Relaxed structures: I4/mmm MoSi2(001) on Cmc21 Si2N2O(110)

5 cells of MoSi2(001) on 2 of Si2N2O(110), with [120] along [1-12]; the film is strained by +3.2% and −4.1% in the plane and +0.7% along its normal. The learned potential PET-MAD placed the film on the substrate, for up to three pairs of terminations. DFT then relaxed up to 6 Å on each side of the interface, with the rest of the substrate held and the rest of the film rigid, and the same atoms of each slab alone.

The interface (15 Mo, 32 N, 16 O and 62 Si atoms), relaxed in r2SCAN+rVV10:
125
Lattice="4.8488 5.2174 0 -4.8488 5.2174 0 0 0 43.2" pbc="T T F"
N 0.728 2.258 6.998
N 0.728 7.476 6.998
Si 2.231 2.621 7.415
Si 2.231 7.838 7.415
O -2.034 4.103 7.525
O 2.815 4.103 7.525
N -1.668 6.679 8.157
N 3.181 6.679 8.157
Si 0.028 1.683 8.398
Si 0.028 6.901 8.398
Si -2.423 5.224 8.678
Si 2.426 5.224 8.678
N -4.104 5.407 8.966
N 0.745 5.407 8.966
O 0.22 2.77 9.633
O 0.22 7.987 9.633
Si -0.003 4.314 10.083
N -1.681 4.71 10.142
N 3.168 4.71 10.142
Si -0.003 9.531 10.083
N -4.102 4.506 11.622
N 0.747 4.506 11.622
Si -2.429 4.879 11.685
Si 2.42 4.879 11.685
O -2.17 6.391 12.216
O 2.679 6.391 12.216
N -1.675 3.775 12.777
N 3.174 3.775 12.777
Si -0.001 4.005 13.093
Si -0.001 9.223 13.093
Si -2.425 7.545 13.33
Si 2.423 7.545 13.33
N 0.749 2.558 13.646
N 0.749 7.776 13.646
O -4.594 5.16 14.207
O 0.255 5.16 14.207
Si -0.001 1.455 14.742
Si -0.001 6.672 14.742
N -1.675 1.84 14.807
N -1.675 7.058 14.807
N 0.749 1.605 16.284
N 0.749 6.823 16.284
Si -2.425 7.208 16.349
Si 2.423 7.208 16.349
O -2.17 3.503 16.884
O 2.679 3.503 16.884
N -1.675 6.105 17.445
N 3.174 6.105 17.445
Si -0.001 1.118 17.761
Si -0.001 6.335 17.761
Si -2.426 4.658 17.999
Si 2.423 4.658 17.999
N -4.1 4.888 18.315
N 0.749 4.888 18.315
O 0.255 2.272 18.875
O 0.255 7.489 18.875
Si -0.006 3.788 19.414
Si 0.002 8.998 19.4
N -1.676 4.192 19.496
N 3.174 4.15 19.462
N 0.765 9.136 20.933
N 0.74 3.967 20.959
Si 2.42 4.349 20.989
Si -2.42 4.336 21.053
O 2.638 5.899 21.415
O -2.153 5.83 21.655
N -1.663 8.496 22.109
N -1.686 3.208 22.154
Si -0.02 3.493 22.436
Si 0.03 8.636 22.404
Si 2.407 6.939 22.643
Si -2.41 7.056 22.704
N 0.743 2.045 22.945
N 0.76 7.203 23.017
O 0.445 9.804 23.463
O 0.176 4.647 23.583
Si 0.013 0.853 23.956
N 3.144 6.221 24.029
Si 0.029 6.176 24.243
N -1.628 6.735 24.197
Si 2.635 5.648 25.658
Si -1.705 7.28 25.871
Si 0.514 1.13 26.133
Si -0.506 4.11 26.138
Si 1.405 8.531 26.111
Mo 0.47 6.293 26.812
Mo -0.577 9.506 27.259
Mo -1.508 2.192 27.367
Mo 1.42 3.122 27.352
Mo -2.447 5.26 27.375
Si 2.32 5.281 28.51
Si -1.439 7.373 28.549
Si 0.432 1.109 28.621
Si -0.486 4.257 28.603
Si 1.374 8.415 28.58
Si -1.508 2.138 29.908
Si 1.425 3.174 29.902
Si -2.47 5.287 29.909
Si 0.445 6.327 29.939
Si -0.548 9.469 29.891
Mo 0.439 1.105 31.201
Mo -0.53 4.235 31.201
Mo 2.379 5.278 31.201
Mo -1.5 7.365 31.201
Mo 1.409 8.409 31.201
Si -1.5 2.149 32.482
Si 1.409 3.193 32.482
Si -2.47 5.28 32.482
Si 0.44 6.323 32.482
Si -0.53 9.454 32.482
Si 0.438 1.103 33.791
Si -0.532 4.233 33.791
Si 2.377 5.277 33.791
Si -1.502 7.364 33.791
Si 1.408 8.407 33.791
Mo -1.501 2.144 35.042
Mo 1.409 3.188 35.042
Mo -2.471 5.275 35.042
Mo 0.439 6.318 35.042
Mo -0.531 9.449 35.042
Si 0.437 1.102 36.299
Si -0.533 4.233 36.299
Si 2.377 5.276 36.299
Si -1.503 7.363 36.299
Si 1.407 8.407 36.299

The strained slab of I4/mmm MoSi2(001) alone (15 Mo and 30 Si atoms), relaxed in r2SCAN+rVV10:
45
Lattice="4.8488 5.2174 0 -4.8488 5.2174 0 0 0 24" pbc="T T F"
Si 0.48 1.164 6.889
Si -0.49 4.294 6.889
Si 2.42 5.338 6.889
Si -1.459 7.425 6.889
Si 1.45 8.468 6.889
Mo -1.46 2.207 8.104
Mo 1.45 3.251 8.104
Mo -2.429 5.338 8.104
Mo 0.48 6.381 8.104
Mo -0.49 9.511 8.104
Si 0.48 1.164 9.391
Si -0.49 4.294 9.391
Si 2.419 5.338 9.391
Si -1.46 7.425 9.391
Si 1.45 8.468 9.391
Si -1.462 2.206 10.703
Si 1.448 3.25 10.703
Si -2.431 5.337 10.703
Si 0.478 6.38 10.703
Si -0.492 9.511 10.703
Mo 0.477 1.163 12.002
Mo -0.492 4.293 12.002
Mo 2.417 5.336 12.002
Mo -1.462 7.423 12.002
Mo 1.447 8.467 12.002
Si -1.462 2.207 13.283
Si 1.448 3.251 13.283
Si -2.432 5.338 13.283
Si 0.478 6.381 13.283
Si -0.492 9.512 13.283
Si 0.476 1.161 14.592
Si -0.494 4.291 14.592
Si 2.416 5.335 14.592
Si -1.463 7.422 14.592
Si 1.446 8.465 14.592
Mo -1.462 2.202 15.842
Mo 1.447 3.246 15.842
Mo -2.432 5.333 15.842
Mo 0.477 6.376 15.842
Mo -0.493 9.507 15.842
Si 0.475 1.16 17.1
Si -0.495 4.291 17.1
Si 2.415 5.334 17.1
Si -1.464 7.421 17.1
Si 1.445 8.465 17.1
